Relaxed surfaces of Ra2BiO4 (I4/mmm)

Miller indices refer to the conventional cell with roughly a = 4.4 Å, c = 14.0 Å. A slab's termination, or an adsorbate's site, needn't be the most stable one. Unless it was free, the lattice is the bulk crystal's, which may come from another functional.

A (101) slab (4 Bi, 16 O and 8 Ra atoms), relaxed in r2SCAN with the first 11 atoms held:
28
Lattice="4.402 0 0 -2.201 7.3084 0 0 0 32.0318" pbc="T T F"
O 0 0.824 12.837
Ra 0 3.37 13.641
O 2.201 5.32 14.256
Ra 0 7.27 14.872
O 2.201 2.507 15.676
O 0 4.657 16.355
Bi 2.201 4.657 16.355
O 2.201 6.807 17.034
Ra 0 2.044 17.838
O 2.201 3.994 18.454
Ra 0 5.944 19.07
Bi 0 0.289 8.028
O 0 7.185 8.324
O 0 2.036 9.131
Ra 0 4.7 9.55
O 2.201 6.408 9.881
Ra 2.201 1.288 10.723
O 2.201 3.868 11.537
Bi 2.201 5.99 12.141
O 0 5.977 12.15
O 2.201 1.331 19.693
O 0 3.341 20.414
Bi 2.201 3.283 20.505
O 2.201 5.342 20.985
Ra 0 0.583 22.206
O 2.201 2.822 22.504
Ra 0 4.476 23.1
O 0 6.841 23.105

A (110) slab (4 Bi, 16 O and 8 Ra atoms), relaxed in r2SCAN with the first 12 atoms held:
28
Lattice="6.2254 0 0 -3.1127 6.9691 0 0 0 28.3708" pbc="T T F"
Bi 3.113 0 12.629
Ra 0 2.045 12.629
O 3.113 2.254 12.629
O 0 4.715 12.629
Ra 3.113 4.924 12.629
O 1.556 0 14.185
O 4.669 0 14.185
Bi 0 0 15.742
Ra 3.113 2.045 15.742
O 0 2.254 15.742
O 3.113 4.715 15.742
Ra 0 4.924 15.742
O 2.139 0 8.431
Bi 0.308 0 9.362
Ra 3.208 2.094 9.651
Ra 0.095 4.875 9.651
O 0.333 2.216 9.867
O 3.446 4.753 9.867
O 4.561 0 11.157
O 1.484 0 11.29
O 4.597 0 17.081
O 1.448 0 17.214
O 3.446 2.216 18.504
O 0.333 4.753 18.504
Ra 0.095 2.094 18.72
Ra 3.208 4.875 18.72
Bi 3.421 0 19.009
O 5.251 0 19.94

A (112) slab (8 Bi, 32 O and 16 Ra atoms), relaxed in r2SCAN with the first 26 atoms held:
56
Lattice="7.6326 0 0 0 12.4508 0 0 0 27.2884" pbc="T T F"
Ra 0.598 0 11.636
Ra 0.598 6.225 11.636
O 0.789 3.113 11.721
O 0.789 9.338 11.721
O 5.729 1.556 12.223
O 5.729 4.669 12.223
O 5.729 7.782 12.223
O 5.729 10.894 12.223
O 3.036 0 12.725
O 3.036 6.225 12.725
Ra 3.227 3.113 12.81
Ra 3.227 9.338 12.81
Bi 5.094 0 13.644
Bi 5.094 6.225 13.644
Ra 6.961 3.113 14.478
Ra 6.961 9.338 14.478
O 7.152 0 14.564
O 7.152 6.225 14.564
O 4.459 1.556 15.065
O 4.459 4.669 15.065
O 4.459 7.782 15.065
O 4.459 10.894 15.065
O 1.766 3.113 15.567
O 1.766 9.338 15.567
Ra 1.957 0 15.652
Ra 1.957 6.225 15.652
Bi 0.128 0 8.12
O 1.936 0 9.033
Ra 1.804 3.717 9.015
Ra 1.804 8.734 9.015
O 2.259 6.225 9.337
O 6.932 1.43 9.367
O 6.932 11.02 9.367
O 6.993 4.578 9.508
O 6.993 7.873 9.508
Ra 4.773 6.225 9.964
Ra 4.389 0 10.078
O 4.25 3.064 10.131
O 4.25 9.387 10.131
Bi 6.319 3.111 10.771
Bi 6.319 9.339 10.771
Bi 3.869 3.114 16.518
Bi 3.869 9.337 16.518
O 5.937 3.162 17.157
Ra 5.799 6.225 17.211
O 5.937 9.289 17.157
Ra 5.415 0 17.324
O 3.195 1.647 17.781
O 3.195 10.803 17.781
O 3.256 4.795 17.922
O 3.256 7.656 17.922
O 0.296 0 17.952
Ra 0.75 2.509 18.274
O 0.619 6.225 18.255
Ra 0.75 9.942 18.274
Bi 2.427 6.225 19.169

A (211) slab (6 Bi, 24 O and 12 Ra atoms), relaxed in r2SCAN with the first 16 atoms held:
42
Lattice="7.6326 0 0 3.8244 9.0767 0 0 0 27.3299" pbc="T T F"
Ra 9.59 7.226 11.573
O 5.729 3.471 11.859
Ra 5.691 8.793 12.145
O 4.305 0.739 12.518
Bi 6.363 1.602 12.833
O 4.459 6.141 12.833
O 8.421 2.466 13.149
Ra 3.227 3.489 13.522
O 10.822 8.81 13.808
Ra 6.961 5.055 14.094
O 9.399 6.078 14.467
O 5.729 2.403 14.783
Bi 3.824 6.942 14.783
O 5.883 7.805 15.098
Ra 8.321 8.828 15.471
O 4.459 5.073 15.757
O 6.818 1.927 8.358
Ra 6.782 7.37 8.614
Bi 7.393 0.02 8.804
O 5.858 4.689 9.136
O 9.114 8.409 9.168
O 1.938 0.676 9.434
Ra 4.461 1.992 9.567
Ra 8.159 3.344 10.097
O 4.411 7.205 10.173
O 3.14 4.416 10.864
Bi 5.039 5.357 10.87
O 7.048 0.807 11.012
O 6.982 6.241 11.332
Ra 0.615 1.33 15.968
O 3.129 2.292 16.49
Bi 5.165 3.284 16.805
O 7.138 4.182 16.869
O 10.746 7.564 17.001
Ra 9.628 5.068 17.268
O 5.845 1.319 17.613
Ra 5.793 6.71 17.859
O 8.093 8.028 18.234
O 0.986 0.209 18.508
O 4.303 4.065 18.544
Bi 10.304 8.707 18.705
Ra 3.25 1.317 19.022
